Relaxed structures: Y2FeCo3Si4

One point defect at a time was put into Y2FeCo3Si4: Si vacancy (next to 2 Co, 2 Fe and 1 Si); Co vacancy (site 3 of 3). The perfect cell has 40 atoms. Its lattice was held, and the atoms relaxed.

Y2FeCo3Si4 (P-4m2), relaxed in r2SCAN+rVV10:
{"group": "P-4m2", "cell": {"a": 3.873, "c": 9.604}, "sites": [["Co", "1b", 0.5, 0.5, 0], ["Co", "1c", 0.5, 0.5, 0.5], ["Co", "1d", 0, 0, 0.5], ["Fe", "1a", 0, 0, 0], ["Si", "2g", 0, 0.5, 0.6206], ["Si", "2g", 0, 0.5, 0.8832], ["Y", "2g", 0, 0.5, 0.2474]]}

A neutral Si vacancy (next to 2 Co, 2 Fe and 1 Si) in Y2FeCo3Si4 (P-4m2), 40-atom cell, spin-polarized, relaxed in r2SCAN (doubtful):
39
Lattice="0 7.7625 0 -7.7625 0 0 3.8812 3.8812 9.6306" pbc="T T T"
Fe 0 0.016 0.007
Co -5.822 1.941 0
Co -1.94 1.941 0
Fe 0 3.865 0.007
Co -5.765 5.822 0.004
Co -1.998 5.822 0.004
Si -5.845 3.87 1.181
Si -1.918 3.87 1.181
Si -5.845 7.773 1.181
Si -1.918 7.773 1.181
Y -3.881 1.941 2.381
Y 0 1.941 2.414
Y 0 5.822 2.392
Y -3.881 5.822 2.485
Si -5.821 3.877 3.66
Si -1.942 3.877 3.66
Si -5.821 7.767 3.66
Si -1.942 7.767 3.66
Co -3.881 3.874 4.823
Co 0 3.888 4.826
Co -1.931 5.822 4.827
Co 1.931 5.822 4.827
Co -3.881 7.769 4.823
Co 0 7.756 4.826
Co -5.817 9.703 4.823
Co -1.945 9.703 4.823
Si 0 9.703 5.942
Si -3.881 5.822 5.966
Si 0 5.822 6.003
Si -3.881 9.703 5.986
Y -1.943 3.869 7.207
Y 1.943 3.869 7.207
Y -1.943 7.774 7.207
Y 1.943 7.774 7.207
Si -3.881 5.822 8.456
Si 0 5.822 8.516
Si -3.881 9.703 8.489
Fe 0 8.163 9.507
Fe 0 11.244 9.507

A neutral Si vacancy (next to 2 Co, 2 Fe and 1 Si) in Y2FeCo3Si4 (P-4m2), 40-atom cell, spin-polarized, relaxed in PBEsol:
39
Lattice="0 7.7132 0 -7.7132 0 0 3.8566 3.8566 9.5964" pbc="T T T"
Fe 0 0.021 0.002
Fe 0 3.835 0.002
Si -5.791 3.853 1.146
Si -1.922 3.853 1.146
Si -5.791 7.717 1.146
Si -1.922 7.717 1.146
Y 0 5.785 2.349
Y -3.857 1.928 2.363
Y 0 1.928 2.396
Y -3.857 5.785 2.432
Si -5.782 3.855 3.637
Si -1.931 3.855 3.637
Si -5.782 7.715 3.637
Si -1.931 7.715 3.637
Co -3.857 3.847 4.808
Co 0 3.861 4.804
Co -1.918 5.785 4.806
Co 1.918 5.785 4.806
Co -3.857 7.723 4.808
Co 0 7.709 4.804
Co -1.933 9.641 4.808
Co 1.933 9.641 4.808
Si -3.857 5.785 5.953
Si 0 5.785 5.985
Si -3.857 9.641 5.984
Si 0 9.641 5.956
Y -1.927 3.844 7.212
Y 1.927 3.844 7.212
Y -1.927 7.726 7.212
Y 1.927 7.726 7.212
Si -3.857 5.785 8.429
Si 0 5.785 8.489
Si -3.857 9.641 8.513
Fe 0 7.949 9.504
Fe 0 11.334 9.504
Co -1.929 5.785 9.593
Co 1.929 5.785 9.593
Co -1.836 9.641 9.588
Co 1.836 9.641 9.588

A neutral Si vacancy (next to 2 Co, 2 Fe and 1 Si) in Y2FeCo3Si4 (P-4m2), 40-atom cell, spin-polarized, relaxed in r2SCAN+rVV10 (doubtful):
39
Lattice="0 7.7457 0 -7.7457 0 0 3.8729 3.8729 9.6041" pbc="T T T"
Fe 0 0.015 0.005
Co -5.809 1.936 0
Co -1.936 1.936 0
Fe 0 3.858 0.005
Si -5.832 3.863 1.178
Si -1.914 3.863 1.178
Si -5.832 7.756 1.178
Si -1.914 7.756 1.178
Y -3.873 1.936 2.375
Y 0 1.936 2.406
Y 0 5.809 2.385
Y -3.873 5.809 2.478
Si -5.809 3.869 3.648
Si -1.937 3.869 3.648
Si -5.809 7.75 3.648
Si -1.937 7.75 3.648
Co -3.873 3.866 4.81
Co 0 3.878 4.815
Co -1.927 5.809 4.814
Co 1.927 5.809 4.814
Co 0 7.741 4.815
Co -3.873 7.753 4.81
Co -1.939 9.682 4.812
Co 1.939 9.682 4.812
Si 0 9.682 5.94
Si -3.873 5.809 5.951
Si 0 5.809 5.988
Si -3.873 9.682 5.97
Y -1.94 3.862 7.188
Y 1.94 3.862 7.188
Y -1.94 7.757 7.188
Y 1.94 7.757 7.188
Si -3.873 5.809 8.433
Si 0 5.809 8.491
Si -3.873 9.682 8.466
Fe 0 8.144 9.477
Fe 0 11.221 9.477
Co -1.876 9.682 9.603
Co 1.876 9.682 9.603

A neutral Co vacancy (site 3 of 3) in Y2FeCo3Si4 (P-4m2), 40-atom cell, relaxed in r2SCAN:
{"group": "I-4m2", "cell": {"a": 7.762, "c": 19.261}, "sites": [["Co", "2b", 0, 0, 0.5], ["Co", "4f", 0, 0.5, 0.5002], ["Co", "8g", 0.245, 0.245, 0.5], ["Co", "8h", 0.2496, 0.2504, 0.25], ["Fe", "2c", 0, 0.5, 0.25], ["Fe", "2d", 0, 0.5, 0.75], ["Fe", "4e", 0, 0, 0.2507], ["Si", "8i", 0, 0.2373, 0.0524], ["Si", "8i", 0, 0.2479, 0.5608], ["Si", "8i", 0, 0.2483, 0.1915], ["Si", "8i", 0, 0.2507, 0.6917], ["Y", "8i", 0, 0.2501, 0.8742], ["Y", "8i", 0, 0.2528, 0.3747]]}

A neutral Co vacancy (site 3 of 3) in Y2FeCo3Si4 (P-4m2), 40-atom cell, relaxed in PBEsol:
{"group": "I-4m2", "cell": {"a": 7.713, "c": 19.193}, "sites": [["Co", "2b", 0, 0, 0.5], ["Co", "4f", 0, 0.5, 0.0002], ["Co", "8g", 0.2444, 0.2444, 0.5], ["Co", "8h", 0.2494, 0.2506, 0.25], ["Fe", "2c", 0, 0.5, 0.25], ["Fe", "2d", 0, 0.5, 0.75], ["Fe", "4e", 0, 0, 0.2505], ["Si", "8i", 0, 0.2327, 0.052], ["Si", "8i", 0, 0.2484, 0.5614], ["Si", "8i", 0, 0.2485, 0.1901], ["Si", "8i", 0, 0.2504, 0.691], ["Y", "8i", 0, 0.2504, 0.8742], ["Y", "8i", 0, 0.2531, 0.3752]]}

A neutral Co vacancy (site 3 of 3) in Y2FeCo3Si4 (P-4m2), 40-atom cell, relaxed in r2SCAN+rVV10:
{"group": "I-4m2", "cell": {"a": 7.746, "c": 19.208}, "sites": [["Co", "2c", 0, 0.5, 0.25], ["Co", "4e", 0, 0, 0.2502], ["Co", "8g", 0.2496, 0.2496, 0], ["Co", "8h", 0.2449, 0.2551, 0.25], ["Fe", "2a", 0, 0, 0], ["Fe", "2b", 0, 0, 0.5], ["Fe", "4f", 0, 0.5, 0.0006], ["Si", "8i", 0, 0.2494, 0.4415], ["Si", "8i", 0, 0.2516, 0.9412], ["Si", "8i", 0, 0.252, 0.3109], ["Si", "8i", 0, 0.2634, 0.8024], ["Y", "8i", 0, 0.2471, 0.1248], ["Y", "8i", 0, 0.2497, 0.6242]]}
